Relaxed surfaces of Zn7Mg4O11 (R-3m)

Miller indices refer to the conventional cell with roughly a = 3.0 Å, c = 80.8 Å. A slab's termination, or an adsorbate's site, needn't be the most stable one. Unless it was free, the lattice is the bulk crystal's, which may come from another functional.

A (1 0 -1 22) slab (20 Mg, 55 O and 35 Zn atoms), relaxed in r2SCAN:
110
Lattice="3.0051 0 0 0 32.9824 0 0 0 22.8659" pbc="T T F"
O 0 20.862 7.149
O 0 29.864 7.145
Zn 1.503 1.359 7.221
O 0 2.871 7.16
Mg 1.503 4.351 7.223
O 0 5.84 7.193
Zn 1.503 7.337 7.227
O 0 8.849 7.174
Zn 1.503 10.359 7.214
O 0 11.864 7.154
Mg 1.503 13.349 7.221
O 0 14.836 7.191
Zn 1.503 16.335 7.224
O 0 17.846 7.17
Zn 1.503 19.357 7.21
Mg 1.503 22.347 7.214
O 0 23.835 7.184
Zn 1.503 25.335 7.217
O 0 26.847 7.163
Zn 1.503 28.359 7.204
Mg 1.503 31.352 7.212
O 0 32.838 7.184
O 1.503 1.344 9.339
Zn 0 2.864 9.305
O 1.503 4.393 9.292
Mg 0 5.859 9.314
O 1.503 7.322 9.347
Zn 0 8.845 9.306
O 1.503 10.357 9.324
Zn 0 11.863 9.305
O 1.503 13.39 9.289
Mg 0 14.859 9.312
O 1.503 16.322 9.344
Zn 0 17.843 9.303
O 1.503 19.356 9.319
Zn 0 20.862 9.299
O 1.503 22.39 9.282
Mg 0 23.858 9.305
O 1.503 25.322 9.336
Zn 0 26.844 9.295
O 1.503 28.356 9.313
Zn 0 29.863 9.293
O 1.503 31.392 9.28
Mg 0 32.86 9.303
Mg 1.503 1.378 11.429
O 0 2.853 11.446
Zn 1.503 4.371 11.433
O 0 5.889 11.42
Mg 1.503 7.364 11.437
Zn 1.503 10.35 11.444
O 0 11.862 11.439
Zn 1.503 13.375 11.434
O 0 14.892 11.416
Mg 1.503 16.362 11.437
Zn 1.503 19.349 11.44
O 0 20.862 11.433
Zn 1.503 22.375 11.426
O 0 23.892 11.409
Mg 1.503 25.362 11.429
O 0 26.832 11.45
Zn 1.503 28.349 11.432
O 0 29.862 11.427
Zn 1.503 31.374 11.422
O 0 32.892 11.407
O 0 8.832 11.459
O 0 17.833 11.457
O 1.503 1.419 13.519
O 1.503 7.398 13.527
O 1.503 16.402 13.53
O 1.503 22.368 13.547
O 1.503 25.402 13.522
O 1.503 31.367 13.542
Mg 0 2.883 13.552
O 1.503 4.349 13.574
Zn 0 5.878 13.561
Mg 0 8.864 13.563
O 1.503 10.333 13.586
Zn 0 11.861 13.573
O 1.503 13.368 13.553
Zn 0 14.881 13.571
Mg 0 17.866 13.561
O 1.503 19.335 13.584
Zn 0 20.862 13.567
Zn 0 23.881 13.563
Mg 0 26.866 13.553
O 1.503 28.334 13.577
Zn 0 29.861 13.56
Zn 0 32.879 13.56
Zn 1.503 1.405 15.639
Mg 1.503 4.391 15.643
Zn 1.503 7.382 15.645
Zn 1.503 16.39 15.649
Zn 1.503 25.39 15.642
Mg 1.503 28.376 15.645
O 0 2.902 15.672
O 0 5.871 15.706
O 0 8.887 15.682
Mg 1.503 10.372 15.654
O 0 11.86 15.721
Zn 1.503 13.366 15.662
O 0 14.877 15.703
O 0 17.889 15.682
Mg 1.503 19.377 15.652
O 0 20.862 15.717
Zn 1.503 22.368 15.656
O 0 23.878 15.696
O 0 26.888 15.675
O 0 29.861 15.712
Zn 1.503 31.365 15.652
O 0 32.876 15.692
